Relaxed surfaces of MoOsB4 (Pmma)

Miller indices refer to the conventional cell with roughly a = 7.5 Å, b = 2.9 Å, c = 5.1 Å. A slab's termination, or an adsorbate's site, needn't be the most stable one. Unless it was free, the lattice is the bulk crystal's, which may come from another functional.

A (001) slab (16 B, 4 Mo and 4 Os atoms), relaxed in r2SCAN:
24
Lattice="2.8981 0 0 0 7.4982 0 0 0 23.0198" pbc="T T F"
B 1.449 0.29 7.449
B 1.449 3.459 7.449
Os 1.449 5.624 7.497
Mo 0 1.875 8.098
B 0 4.115 8.076
B 0 7.132 8.076
B 0 0.351 9.822
B 0 3.398 9.822
Mo 0 5.624 9.851
Os 1.449 1.875 10.626
B 1.449 4.094 10.675
B 1.449 7.154 10.675
B 1.449 0.345 12.344
B 1.449 3.405 12.344
Os 1.449 5.624 12.394
Mo 0 1.875 13.169
B 0 4.1 13.198
B 0 7.147 13.198
B 0 0.366 14.944
B 0 3.383 14.944
Mo 0 5.624 14.921
Os 1.449 1.875 15.523
B 1.449 4.039 15.57
B 1.449 7.208 15.57

A (001) slab with H2O added as an adsorbate (48 B, 2 H, 12 Mo, 1 O and 12 Os atoms), relaxed in r2SCAN with the first 36 atoms held:
75
Lattice="2.8981 7.4982 0 -8.6943 0 0 0 0 23.0198" pbc="T T F"
B -7.245 0.29 6.199
B -4.347 0.29 6.199
B -1.449 0.29 6.199
B -7.245 3.459 6.199
B -4.347 3.459 6.199
B -1.449 3.459 6.199
Os -4.347 5.624 6.247
Os -1.449 5.624 6.247
Os 1.449 5.624 6.247
Mo -5.796 1.875 6.848
Mo -2.898 1.875 6.848
Mo 0 1.875 6.848
B -5.796 4.115 6.826
B -2.898 4.115 6.826
B 0 4.115 6.826
B -5.796 7.132 6.826
B -2.898 7.132 6.826
B 0 7.132 6.826
B -5.796 0.351 8.572
B -2.898 0.351 8.572
B 0 0.351 8.572
B -5.796 3.398 8.572
B -2.898 3.398 8.572
B 0 3.398 8.572
Mo -5.796 5.624 8.601
Mo -2.898 5.624 8.601
Mo 0 5.624 8.601
Os -7.245 1.875 9.376
Os -4.347 1.875 9.376
Os -1.449 1.875 9.376
B -4.347 4.094 9.425
B -1.449 4.094 9.425
B 1.449 4.094 9.425
B -4.347 7.154 9.425
B -1.449 7.154 9.425
B 1.449 7.154 9.425
B -7.243 0.343 11.092
B -4.349 0.343 11.091
B -1.45 0.342 11.091
B -7.249 3.407 11.098
B -4.342 3.409 11.099
B -1.449 3.408 11.098
Os -4.345 5.622 11.145
Os -1.449 5.623 11.143
Os 1.447 5.621 11.143
Mo -5.795 1.876 11.922
Mo -2.898 1.873 11.924
Mo -0.003 1.872 11.927
B -5.794 7.143 11.948
B -0.002 7.146 11.944
B -5.796 4.101 11.954
B -2.891 4.103 11.973
B -0.005 4.101 11.966
B -2.899 7.144 11.952
B -5.793 0.365 13.69
B -2.91 0.352 13.669
B 0.004 0.351 13.679
B -5.8 3.376 13.705
B -2.871 3.394 13.74
B -0.028 3.392 13.713
Mo -5.795 5.616 13.676
Mo -2.911 5.633 13.669
Mo 0.012 5.629 13.66
Os -1.449 1.822 14.268
Os -7.257 1.87 14.279
Os -4.342 1.87 14.273
B -4.342 4.034 14.326
B 1.439 4.035 14.335
B -4.345 7.204 14.32
B 1.445 7.202 14.31
B -1.45 7.197 14.354
B -1.443 4.04 14.513
O -1.332 4.231 16.153
H -1.322 5.199 16.298
H -0.449 3.892 16.397

A (001) slab with H2O added as an adsorbate (48 B, 2 H, 12 Mo, 1 O and 12 Os atoms), relaxed in r2SCAN with the first 36 atoms held:
75
Lattice="2.8981 7.4982 0 -8.6943 0 0 0 0 23.0198" pbc="T T F"
B -7.245 0.29 6.199
B -4.347 0.29 6.199
B -1.449 0.29 6.199
B -7.245 3.459 6.199
B -4.347 3.459 6.199
B -1.449 3.459 6.199
Os -4.347 5.624 6.247
Os -1.449 5.624 6.247
Os 1.449 5.624 6.247
Mo -5.796 1.875 6.848
Mo -2.898 1.875 6.848
Mo 0 1.875 6.848
B -5.796 4.115 6.826
B -2.898 4.115 6.826
B 0 4.115 6.826
B -5.796 7.132 6.826
B -2.898 7.132 6.826
B 0 7.132 6.826
B -5.796 0.351 8.572
B -2.898 0.351 8.572
B 0 0.351 8.572
B -5.796 3.398 8.572
B -2.898 3.398 8.572
B 0 3.398 8.572
Mo -5.796 5.624 8.601
Mo -2.898 5.624 8.601
Mo 0 5.624 8.601
Os -7.245 1.875 9.376
Os -4.347 1.875 9.376
Os -1.449 1.875 9.376
B -4.347 4.094 9.425
B -1.449 4.094 9.425
B 1.449 4.094 9.425
B -4.347 7.154 9.425
B -1.449 7.154 9.425
B 1.449 7.154 9.425
B -7.247 0.343 11.091
B -4.345 0.34 11.097
B -1.45 0.342 11.098
B -7.248 3.409 11.096
B -4.345 3.405 11.089
B -1.447 3.407 11.097
Os -4.347 5.624 11.135
Os -1.446 5.623 11.152
Os 1.446 5.624 11.152
Mo -5.796 1.874 11.915
Mo -2.898 1.871 11.921
Mo 0.001 1.879 11.922
B -5.794 4.103 11.944
B -2.9 4.101 11.947
B -5.795 7.145 11.949
B -2.9 7.144 11.946
B 0.001 4.11 11.974
B -0.001 7.138 11.975
B -5.806 0.367 13.682
B -2.897 0.369 13.713
B 0.01 0.37 13.692
B -5.788 3.381 13.673
B -2.906 3.377 13.682
B 0.001 3.38 13.704
Mo -5.793 5.623 13.67
Mo -2.901 5.62 13.671
Mo 0 5.623 13.738
Os -7.24 1.875 14.271
Os -4.353 1.876 14.268
Os -1.448 1.876 14.275
B -4.348 4.039 14.321
B -1.469 4.022 14.315
B 1.47 4.023 14.311
B -4.346 7.205 14.328
B -1.467 7.219 14.3
B 1.468 7.222 14.311
O -0.003 5.681 16.281
H -0.756 5.134 16.543
H 0.788 5.187 16.539

A (001) slab with NH3 added as an adsorbate (48 B, 3 H, 12 Mo, 1 N and 12 Os atoms), relaxed in r2SCAN with the first 36 atoms held:
76
Lattice="2.8981 7.4982 0 -8.6943 0 0 0 0 23.0198" pbc="T T F"
B -7.245 0.29 6.199
B -4.347 0.29 6.199
B -1.449 0.29 6.199
B -7.245 3.459 6.199
B -4.347 3.459 6.199
B -1.449 3.459 6.199
Os -4.347 5.624 6.247
Os -1.449 5.624 6.247
Os 1.449 5.624 6.247
Mo -5.796 1.875 6.848
Mo -2.898 1.875 6.848
Mo 0 1.875 6.848
B -5.796 4.115 6.826
B -2.898 4.115 6.826
B 0 4.115 6.826
B -5.796 7.132 6.826
B -2.898 7.132 6.826
B 0 7.132 6.826
B -5.796 0.351 8.572
B -2.898 0.351 8.572
B 0 0.351 8.572
B -5.796 3.398 8.572
B -2.898 3.398 8.572
B 0 3.398 8.572
Mo -5.796 5.624 8.601
Mo -2.898 5.624 8.601
Mo 0 5.624 8.601
Os -7.245 1.875 9.376
Os -4.347 1.875 9.376
Os -1.449 1.875 9.376
B -4.347 4.094 9.425
B -1.449 4.094 9.425
B 1.449 4.094 9.425
B -4.347 7.154 9.425
B -1.449 7.154 9.425
B 1.449 7.154 9.425
B -7.244 0.342 11.096
B -4.348 0.343 11.096
B -1.449 0.34 11.095
B -7.243 3.407 11.095
B -4.347 3.406 11.097
B -1.449 3.409 11.095
Os -4.347 5.623 11.144
Os -1.451 5.626 11.142
Os 1.452 5.622 11.142
Mo -5.796 1.875 11.927
Mo -2.894 1.873 11.923
Mo -0.003 1.876 11.921
B -5.795 4.105 11.955
B -2.898 4.102 11.955
B 0.001 4.104 11.952
B -5.796 7.145 11.954
B -2.899 7.143 11.955
B 0 7.143 11.953
B -5.797 0.359 13.697
B -2.905 0.373 13.69
B 0.003 0.378 13.686
B -5.797 3.39 13.696
B -2.905 3.374 13.689
B 0.004 3.373 13.689
Mo -5.794 5.629 13.681
Mo -2.902 5.619 13.681
Mo 0 5.623 13.684
Os -7.238 1.877 14.277
Os -4.357 1.872 14.276
Os -1.452 1.874 14.316
B -4.347 4.031 14.343
B 1.447 4.04 14.34
B -1.451 4.05 14.289
B -4.35 7.216 14.34
B -1.45 7.207 14.343
B 1.451 7.197 14.289
N -1.53 1.872 16.562
H -2.039 1.067 16.905
H -0.587 1.838 16.935
H -1.983 2.707 16.912

A (001) slab with NH3 added as an adsorbate (48 B, 3 H, 12 Mo, 1 N and 12 Os atoms), relaxed in r2SCAN with the first 36 atoms held:
76
Lattice="2.8981 7.4982 0 -8.6943 0 0 0 0 23.0198" pbc="T T F"
B -7.245 0.29 6.199
B -4.347 0.29 6.199
B -1.449 0.29 6.199
B -7.245 3.459 6.199
B -4.347 3.459 6.199
B -1.449 3.459 6.199
Os -4.347 5.624 6.247
Os -1.449 5.624 6.247
Os 1.449 5.624 6.247
Mo -5.796 1.875 6.848
Mo -2.898 1.875 6.848
Mo 0 1.875 6.848
B -5.796 4.115 6.826
B -2.898 4.115 6.826
B 0 4.115 6.826
B -5.796 7.132 6.826
B -2.898 7.132 6.826
B 0 7.132 6.826
B -5.796 0.351 8.572
B -2.898 0.351 8.572
B 0 0.351 8.572
B -5.796 3.398 8.572
B -2.898 3.398 8.572
B 0 3.398 8.572
Mo -5.796 5.624 8.601
Mo -2.898 5.624 8.601
Mo 0 5.624 8.601
Os -7.245 1.875 9.376
Os -4.347 1.875 9.376
Os -1.449 1.875 9.376
B -4.347 4.094 9.425
B -1.449 4.094 9.425
B 1.449 4.094 9.425
B -4.347 7.154 9.425
B -1.449 7.154 9.425
B 1.449 7.154 9.425
B -7.244 0.342 11.091
B -4.349 0.343 11.09
B -1.45 0.341 11.09
B -7.251 3.407 11.099
B -4.341 3.409 11.098
B -1.448 3.407 11.099
Os -4.343 5.621 11.144
Os -1.449 5.622 11.142
Os 1.445 5.62 11.144
Mo -5.796 1.876 11.919
Mo -2.896 1.872 11.924
Mo -0.002 1.87 11.926
B -5.794 7.142 11.949
B -2.899 7.144 11.95
B -0.004 7.144 11.942
B -5.796 4.1 11.954
B -2.89 4.102 11.972
B -0.006 4.101 11.973
B -2.909 0.345 13.665
B 0.003 0.346 13.673
B -5.793 0.365 13.686
B -5.796 3.371 13.705
B -2.864 3.395 13.728
B -0.038 3.392 13.731
Mo -5.796 5.611 13.678
Mo -2.916 5.632 13.663
Mo 0.012 5.625 13.663
Os -1.452 1.81 14.265
Os -7.258 1.867 14.277
Os -4.336 1.868 14.273
B -4.338 4.026 14.336
B 1.438 4.032 14.332
B -4.344 7.203 14.317
B -1.451 7.201 14.346
B 1.445 7.196 14.312
B -1.453 4.037 14.563
N -1.454 4.174 16.184
H -1.457 5.152 16.473
H -2.283 3.718 16.568
H -0.619 3.724 16.564
